Relaxed surfaces of Bi2Ga4O9 (Pbam)

Miller indices refer to the conventional cell with roughly a = 7.9 Å, b = 8.3 Å, c = 5.9 Å. A slab's termination, or an adsorbate's site, needn't be the most stable one. Unless it was free, the lattice is the bulk crystal's, which may come from another functional.

A (001) slab with OH added as an adsorbate (8 Bi, 16 Ga, 1 H and 37 O atoms, net moment 1 μB), relaxed in r2SCAN with the first 34 atoms held:
62
Lattice="7.9643 0 0 0 8.3118 0 0 0 26.271" pbc="T T F"
O 1.016 0.382 5.961
O 2.966 4.538 5.961
Bi 1.07 2.44 6.154
Bi 2.912 6.596 6.154
O 7.409 1.958 7.418
O 2.805 2.306 7.415
O 4.538 6.114 7.418
O 1.177 6.462 7.415
Ga 3.744 4.041 7.573
Ga 0.238 8.197 7.573
O 5.015 3.4 8.79
O 6.931 7.556 8.79
Ga 6.787 2.833 8.934
Ga 5.159 6.989 8.934
O 1.193 0.611 9.005
Ga 2.889 1.303 9.004
O 2.789 4.767 9.005
Ga 1.093 5.459 9.004
O 4.168 0.115 9.393
O 7.778 4.271 9.393
Ga 0 0 10.361
O 6.928 1.721 10.449
O 2.946 2.435 10.449
Ga 3.982 4.156 10.361
O 5.018 5.877 10.449
O 1.036 6.59 10.449
O 1.174 0.569 11.886
Bi 5.375 1.416 11.886
Bi 1.393 2.74 11.886
O 5.156 3.587 11.886
O 2.808 4.725 11.886
Bi 6.572 5.572 11.886
Bi 2.59 6.896 11.886
O 6.791 7.743 11.886
O 6.905 1.652 13.342
O 2.986 2.403 13.313
O 4.932 5.896 13.28
Ga 0 0.005 13.391
Ga 3.983 4.147 13.388
O 1.087 6.634 13.38
O 0.321 3.926 13.708
O 5.245 3.533 14.699
O 6.879 7.471 14.748
O 3.786 8.13 14.732
Ga 2.813 1.338 14.841
Ga 7.011 2.949 14.765
Ga 1.129 5.385 14.828
Ga 5.118 6.931 14.812
O 1.015 0.894 14.896
O 2.888 4.745 14.932
O 7.737 4.555 15.913
H 2.16 7.171 16.011
Ga 4.184 4.112 16.142
Ga 7.853 8.299 16.144
O 6.838 1.723 16.248
O 1.286 6.8 16.213
O 3.465 2.225 16.348
O 5 5.886 16.374
Bi 5.165 1.568 17.503
Bi 6.737 5.517 17.541
O 6.95 7.656 17.608
O 5.138 3.66 17.735

A (001) slab with OH added as an adsorbate (8 Bi, 16 Ga, 1 H and 37 O atoms, net moment 1 μB), relaxed in r2SCAN with the first 34 atoms held:
62
Lattice="7.9643 0 0 0 8.3118 0 0 0 26.271" pbc="T T F"
O 1.016 0.382 5.961
O 2.966 4.538 5.961
Bi 1.07 2.44 6.154
Bi 2.912 6.596 6.154
O 7.409 1.958 7.418
O 2.805 2.306 7.415
O 4.538 6.114 7.418
O 1.177 6.462 7.415
Ga 3.744 4.041 7.573
Ga 0.238 8.197 7.573
O 5.015 3.4 8.79
O 6.931 7.556 8.79
Ga 6.787 2.833 8.934
Ga 5.159 6.989 8.934
O 1.193 0.611 9.005
Ga 2.889 1.303 9.004
O 2.789 4.767 9.005
Ga 1.093 5.459 9.004
O 4.168 0.115 9.393
O 7.778 4.271 9.393
Ga 0 0 10.361
O 6.928 1.721 10.449
O 2.946 2.435 10.449
Ga 3.982 4.156 10.361
O 5.018 5.877 10.449
O 1.036 6.59 10.449
O 1.174 0.569 11.886
Bi 5.375 1.416 11.886
Bi 1.393 2.74 11.886
O 5.156 3.587 11.886
O 2.808 4.725 11.886
Bi 6.572 5.572 11.886
Bi 2.59 6.896 11.886
O 6.791 7.743 11.886
O 7.021 1.73 13.225
O 4.938 5.919 13.277
Ga 0.055 0.022 13.398
O 2.84 2.572 13.427
Ga 3.941 4.198 13.409
O 1.115 6.647 13.408
O 4.219 0.302 13.639
O 0.174 4.086 14.3
O 5.209 3.515 14.647
Ga 6.903 2.845 14.705
Ga 5.079 7.101 14.729
O 6.81 7.72 14.728
Ga 2.96 1.256 14.809
O 1.144 0.723 14.947
Ga 1.212 5.45 14.859
O 3.011 4.989 15.02
O 3.746 7.954 15.88
Ga 7.797 0.1 16.163
Ga 4.332 4.211 16.153
O 5.392 5.861 16.203
H 3.116 7.289 16.193
O 6.838 1.829 16.278
O 3.526 2.289 16.274
O 0.654 6.371 16.363
Bi 5.098 1.667 17.565
Bi 6.959 5.849 17.603
O 5.12 3.738 17.78
O 6.981 7.925 17.757

A (001) slab with OH added as an adsorbate (8 Bi, 16 Ga, 1 H and 37 O atoms, net moment 1 μB), relaxed in r2SCAN with the first 34 atoms held:
62
Lattice="7.9643 0 0 0 8.3118 0 0 0 26.271" pbc="T T F"
O 1.016 0.382 5.961
O 2.966 4.538 5.961
Bi 1.07 2.44 6.154
Bi 2.912 6.596 6.154
O 7.409 1.958 7.418
O 2.805 2.306 7.415
O 4.538 6.114 7.418
O 1.177 6.462 7.415
Ga 3.744 4.041 7.573
Ga 0.238 8.197 7.573
O 5.015 3.4 8.79
O 6.931 7.556 8.79
Ga 6.787 2.833 8.934
Ga 5.159 6.989 8.934
O 1.193 0.611 9.005
Ga 2.889 1.303 9.004
O 2.789 4.767 9.005
Ga 1.093 5.459 9.004
O 4.168 0.115 9.393
O 7.778 4.271 9.393
Ga 0 0 10.361
O 6.928 1.721 10.449
O 2.946 2.435 10.449
Ga 3.982 4.156 10.361
O 5.018 5.877 10.449
O 1.036 6.59 10.449
O 1.174 0.569 11.886
Bi 5.375 1.416 11.886
Bi 1.393 2.74 11.886
O 5.156 3.587 11.886
O 2.808 4.725 11.886
Bi 6.572 5.572 11.886
Bi 2.59 6.896 11.886
O 6.791 7.743 11.886
O 6.928 1.656 13.309
O 4.977 5.93 13.303
Ga 0.045 0.003 13.409
O 2.951 2.497 13.362
Ga 3.967 4.194 13.381
O 1.123 6.66 13.456
O 0.141 4.048 14.089
O 4.019 0.059 14.546
Ga 6.866 2.884 14.676
O 5.185 3.59 14.733
Ga 2.828 1.381 14.849
Ga 1.124 5.375 14.84
Ga 5.184 7.035 14.784
O 1.052 0.889 14.881
O 2.921 4.911 14.95
O 6.936 7.631 14.868
Ga 7.793 0.34 16.225
Ga 4.175 4.264 16.163
O 6.795 1.958 16.329
O 5.118 5.992 16.349
O 3.402 2.33 16.357
O 0.509 5.725 16.538
H 1.226 7.236 17.352
Bi 5.027 1.744 17.564
O 1.086 8.184 17.584
Bi 6.751 5.755 17.699
O 6.783 7.916 17.738
O 5.039 3.801 17.782

A (001) slab with OH added as an adsorbate (8 Bi, 16 Ga, 1 H and 37 O atoms, net moment 1 μB), relaxed in r2SCAN with the first 34 atoms held:
62
Lattice="7.9643 0 0 0 8.3118 0 0 0 26.271" pbc="T T F"
O 1.016 0.382 5.961
O 2.966 4.538 5.961
Bi 1.07 2.44 6.154
Bi 2.912 6.596 6.154
O 7.409 1.958 7.418
O 2.805 2.306 7.415
O 4.538 6.114 7.418
O 1.177 6.462 7.415
Ga 3.744 4.041 7.573
Ga 0.238 8.197 7.573
O 5.015 3.4 8.79
O 6.931 7.556 8.79
Ga 6.787 2.833 8.934
Ga 5.159 6.989 8.934
O 1.193 0.611 9.005
Ga 2.889 1.303 9.004
O 2.789 4.767 9.005
Ga 1.093 5.459 9.004
O 4.168 0.115 9.393
O 7.778 4.271 9.393
Ga 0 0 10.361
O 6.928 1.721 10.449
O 2.946 2.435 10.449
Ga 3.982 4.156 10.361
O 5.018 5.877 10.449
O 1.036 6.59 10.449
O 1.174 0.569 11.886
Bi 5.375 1.416 11.886
Bi 1.393 2.74 11.886
O 5.156 3.587 11.886
O 2.808 4.725 11.886
Bi 6.572 5.572 11.886
Bi 2.59 6.896 11.886
O 6.791 7.743 11.886
O 7.007 1.732 13.267
O 4.949 5.871 13.284
Ga 0.03 0.016 13.386
O 2.884 2.501 13.414
Ga 3.953 4.165 13.391
O 1.09 6.654 13.41
O 0.101 4.144 14.325
O 3.868 8.289 14.361
Ga 6.881 2.861 14.726
O 5.151 3.484 14.729
Ga 5.071 7.015 14.734
O 6.767 7.714 14.719
Ga 2.814 1.345 14.894
Ga 1.154 5.501 14.887
O 1.066 0.722 14.984
O 2.918 4.908 15.004
Ga 7.739 0.067 16.168
Ga 4.197 4.206 16.175
O 6.954 1.888 16.332
O 5.125 5.99 16.299
O 3.347 2.271 16.428
O 0.479 6.377 16.399
Bi 5.262 1.732 17.634
Bi 6.763 5.864 17.639
O 5.132 3.808 17.722
O 6.777 7.977 17.737
O 6.045 1.791 19.593
H 6.555 0.971 19.664

A (001) slab with OH added as an adsorbate (8 Bi, 16 Ga, 1 H and 37 O atoms, net moment 1 μB), relaxed in r2SCAN with the first 34 atoms held:
62
Lattice="7.9643 0 0 0 8.3118 0 0 0 26.271" pbc="T T F"
O 1.016 0.382 5.961
O 2.966 4.538 5.961
Bi 1.07 2.44 6.154
Bi 2.912 6.596 6.154
O 7.409 1.958 7.418
O 2.805 2.306 7.415
O 4.538 6.114 7.418
O 1.177 6.462 7.415
Ga 3.744 4.041 7.573
Ga 0.238 8.197 7.573
O 5.015 3.4 8.79
O 6.931 7.556 8.79
Ga 6.787 2.833 8.934
Ga 5.159 6.989 8.934
O 1.193 0.611 9.005
Ga 2.889 1.303 9.004
O 2.789 4.767 9.005
Ga 1.093 5.459 9.004
O 4.168 0.115 9.393
O 7.778 4.271 9.393
Ga 0 0 10.361
O 6.928 1.721 10.449
O 2.946 2.435 10.449
Ga 3.982 4.156 10.361
O 5.018 5.877 10.449
O 1.036 6.59 10.449
O 1.174 0.569 11.886
Bi 5.375 1.416 11.886
Bi 1.393 2.74 11.886
O 5.156 3.587 11.886
O 2.808 4.725 11.886
Bi 6.572 5.572 11.886
Bi 2.59 6.896 11.886
O 6.791 7.743 11.886
O 7 1.712 13.286
O 4.937 5.892 13.267
Ga 0.03 0.008 13.394
O 2.888 2.501 13.414
Ga 3.953 4.172 13.382
O 1.099 6.657 13.413
O 3.892 0.007 14.326
O 0.108 4.136 14.371
Ga 6.876 2.854 14.735
O 5.182 3.557 14.712
Ga 5.062 7.023 14.726
O 6.8 7.629 14.732
Ga 2.828 1.353 14.897
Ga 1.169 5.503 14.892
O 1.068 0.747 15.016
O 2.913 4.873 14.974
Ga 7.75 0.032 16.184
Ga 4.207 4.233 16.155
O 6.831 1.823 16.299
O 4.957 6.06 16.334
O 3.515 2.235 16.411
O 0.641 6.419 16.433
Bi 5.205 1.733 17.646
Bi 6.709 5.821 17.581
O 5.217 3.846 17.7
O 6.797 7.926 17.723
O 6.393 5.807 19.67
H 6.701 6.679 19.953

A (001) slab (8 Bi, 16 Ga and 36 O atoms), relaxed in r2SCAN with the first 34 atoms held:
60
Lattice="7.9643 0 0 0 8.3118 0 0 0 26.271" pbc="T T F"
O 1.016 0.382 5.961
O 2.966 4.538 5.961
Bi 1.07 2.44 6.154
Bi 2.912 6.596 6.154
O 7.409 1.958 7.418
O 2.805 2.306 7.415
O 4.538 6.114 7.418
O 1.177 6.462 7.415
Ga 3.744 4.041 7.573
Ga 0.238 8.197 7.573
O 5.015 3.4 8.79
O 6.931 7.556 8.79
Ga 6.787 2.833 8.934
Ga 5.159 6.989 8.934
O 1.193 0.611 9.005
Ga 2.889 1.303 9.004
O 2.789 4.767 9.005
Ga 1.093 5.459 9.004
O 4.168 0.115 9.393
O 7.778 4.271 9.393
Ga 0 0 10.361
O 6.928 1.721 10.449
O 2.946 2.435 10.449
Ga 3.982 4.156 10.361
O 5.018 5.877 10.449
O 1.036 6.59 10.449
O 1.174 0.569 11.886
Bi 5.375 1.416 11.886
Bi 1.393 2.74 11.886
O 5.156 3.587 11.886
O 2.808 4.725 11.886
Bi 6.572 5.572 11.886
Bi 2.59 6.896 11.886
O 6.791 7.743 11.886
O 6.991 1.722 13.276
O 4.956 5.877 13.276
Ga 0.026 0.013 13.39
O 2.897 2.498 13.408
Ga 3.956 4.169 13.39
O 1.085 6.654 13.409
O 0.147 4.089 14.32
O 3.839 8.248 14.316
Ga 6.87 2.86 14.726
O 5.171 3.55 14.735
Ga 5.077 7.016 14.726
O 6.776 7.706 14.736
Ga 2.814 1.322 14.866
Ga 1.169 5.479 14.867
O 1.043 0.765 14.999
O 2.942 4.923 14.998
Ga 7.711 0.128 16.178
Ga 4.236 4.282 16.177
O 6.787 1.868 16.321
O 5.159 6.025 16.323
O 3.451 2.187 16.377
O 0.532 6.342 16.38
Bi 5.088 1.743 17.631
Bi 6.859 5.9 17.631
O 5.029 3.807 17.787
O 6.92 7.965 17.789

A (001) slab (8 Bi, 16 Ga and 36 O atoms), relaxed in HSE06+D4 with the first 34 atoms held:
60
Lattice="7.9643 0 0 0 8.3118 0 0 0 26.271" pbc="T T F"
O 1.016 0.382 5.961
O 2.966 4.538 5.961
Bi 1.07 2.44 6.154
Bi 2.912 6.596 6.154
O 7.409 1.958 7.418
O 2.805 2.306 7.415
O 4.538 6.114 7.418
O 1.177 6.462 7.415
Ga 3.744 4.041 7.573
Ga 0.238 8.197 7.573
O 5.015 3.4 8.79
O 6.931 7.556 8.79
Ga 6.787 2.833 8.934
Ga 5.159 6.989 8.934
O 1.193 0.611 9.005
Ga 2.889 1.303 9.004
O 2.789 4.767 9.005
Ga 1.093 5.459 9.004
O 4.168 0.115 9.393
O 7.778 4.271 9.393
Ga 0 0 10.361
O 6.928 1.721 10.449
O 2.946 2.435 10.449
Ga 3.982 4.156 10.361
O 5.018 5.877 10.449
O 1.036 6.59 10.449
O 1.174 0.569 11.886
Bi 5.375 1.416 11.886
Bi 1.393 2.74 11.886
O 5.156 3.587 11.886
O 2.808 4.725 11.886
Bi 6.572 5.572 11.886
Bi 2.59 6.896 11.886
O 6.791 7.743 11.886
O 6.943 1.705 13.285
O 5.003 5.861 13.285
Ga 0.039 0.01 13.365
O 2.886 2.509 13.398
Ga 3.943 4.166 13.365
O 1.096 6.665 13.398
O 0.1 4.109 14.092
O 3.882 8.265 14.092
Ga 6.821 2.946 14.637
Ga 5.126 7.102 14.637
Ga 2.854 1.267 14.793
O 5.113 3.58 14.761
Ga 1.129 5.422 14.793
O 6.834 7.736 14.761
O 1.069 0.777 14.932
O 2.913 4.933 14.932
Ga 7.691 0.382 16.117
Ga 4.255 4.537 16.117
O 6.791 2.04 16.279
O 5.155 6.196 16.279
O 3.446 1.832 16.411
O 0.536 5.988 16.411
Bi 5.075 1.863 17.609
Bi 6.871 6.019 17.609
O 4.831 3.897 17.712
O 7.115 8.053 17.712

A (001) slab with OH added as an adsorbate (8 Bi, 16 Ga, 1 H and 37 O atoms, net moment 1 μB), relaxed in HSE06+D4 with the first 34 atoms held:
62
Lattice="7.9643 0 0 0 8.3118 0 0 0 26.271" pbc="T T F"
O 1.016 0.382 5.961
O 2.966 4.538 5.961
Bi 1.07 2.44 6.154
Bi 2.912 6.596 6.154
O 7.409 1.958 7.418
O 2.805 2.306 7.415
O 4.538 6.114 7.418
O 1.177 6.462 7.415
Ga 3.744 4.041 7.573
Ga 0.238 8.197 7.573
O 5.015 3.4 8.79
O 6.931 7.556 8.79
Ga 6.787 2.833 8.934
Ga 5.159 6.989 8.934
O 1.193 0.611 9.005
Ga 2.889 1.303 9.004
O 2.789 4.767 9.005
Ga 1.093 5.459 9.004
O 4.168 0.115 9.393
O 7.778 4.271 9.393
Ga 0 0 10.361
O 6.928 1.721 10.449
O 2.946 2.435 10.449
Ga 3.982 4.156 10.361
O 5.018 5.877 10.449
O 1.036 6.59 10.449
O 1.174 0.569 11.886
Bi 5.375 1.416 11.886
Bi 1.393 2.74 11.886
O 5.156 3.587 11.886
O 2.808 4.725 11.886
Bi 6.572 5.572 11.886
Bi 2.59 6.896 11.886
O 6.791 7.743 11.886
O 6.918 1.656 13.291
O 2.942 2.503 13.339
O 4.992 5.92 13.282
Ga 0.044 0.003 13.383
Ga 3.968 4.19 13.355
O 1.128 6.663 13.436
O 0.13 4.057 14.045
O 4.009 0.047 14.433
Ga 6.862 2.898 14.634
O 5.185 3.598 14.705
Ga 5.186 7.049 14.734
O 1.057 0.895 14.842
Ga 2.837 1.364 14.802
Ga 1.124 5.369 14.798
O 6.932 7.649 14.84
O 2.914 4.902 14.919
Ga 4.175 4.283 16.118
Ga 7.794 0.368 16.175
O 6.795 1.976 16.287
O 3.428 2.295 16.304
O 5.12 6.009 16.295
O 0.498 5.715 16.49
H 1.18 7.21 17.294
Bi 5.036 1.771 17.516
O 1.055 8.154 17.536
Bi 6.746 5.773 17.63
O 5.018 3.811 17.73
O 6.797 7.916 17.693

A (001) slab with OH added as an adsorbate (8 Bi, 16 Ga, 1 H and 37 O atoms, net moment 1 μB), relaxed in HSE06+D4 with the first 34 atoms held:
62
Lattice="7.9643 0 0 0 8.3118 0 0 0 26.271" pbc="T T F"
O 1.016 0.382 5.961
O 2.966 4.538 5.961
Bi 1.07 2.44 6.154
Bi 2.912 6.596 6.154
O 7.409 1.958 7.418
O 2.805 2.306 7.415
O 4.538 6.114 7.418
O 1.177 6.462 7.415
Ga 3.744 4.041 7.573
Ga 0.238 8.197 7.573
O 5.015 3.4 8.79
O 6.931 7.556 8.79
Ga 6.787 2.833 8.934
Ga 5.159 6.989 8.934
O 1.193 0.611 9.005
Ga 2.889 1.303 9.004
O 2.789 4.767 9.005
Ga 1.093 5.459 9.004
O 4.168 0.115 9.393
O 7.778 4.271 9.393
Ga 0 0 10.361
O 6.928 1.721 10.449
O 2.946 2.435 10.449
Ga 3.982 4.156 10.361
O 5.018 5.877 10.449
O 1.036 6.59 10.449
O 1.174 0.569 11.886
Bi 5.375 1.416 11.886
Bi 1.393 2.74 11.886
O 5.156 3.587 11.886
O 2.808 4.725 11.886
Bi 6.572 5.572 11.886
Bi 2.59 6.896 11.886
O 6.791 7.743 11.886
O 6.986 1.731 13.25
O 4.974 5.859 13.274
Ga 0.028 0.016 13.362
O 2.878 2.503 13.393
Ga 3.953 4.158 13.366
O 1.092 6.656 13.38
O 0.095 4.142 14.253
O 3.872 8.282 14.257
Ga 6.868 2.881 14.682
O 5.137 3.499 14.726
Ga 5.09 7.045 14.678
O 6.775 7.739 14.703
Ga 2.813 1.311 14.833
Ga 1.151 5.486 14.832
O 1.062 0.727 14.94
O 2.916 4.918 14.962
Ga 7.738 0.133 16.133
Ga 4.228 4.342 16.127
O 6.92 1.921 16.289
O 5.157 6.052 16.262
O 0.498 6.347 16.337
O 3.313 2.178 16.394
Bi 5.173 1.78 17.519
Bi 6.827 5.911 17.582
O 5.03 3.82 17.681
O 6.877 7.976 17.711
H 6.452 0.894 19.454
O 5.899 1.688 19.49
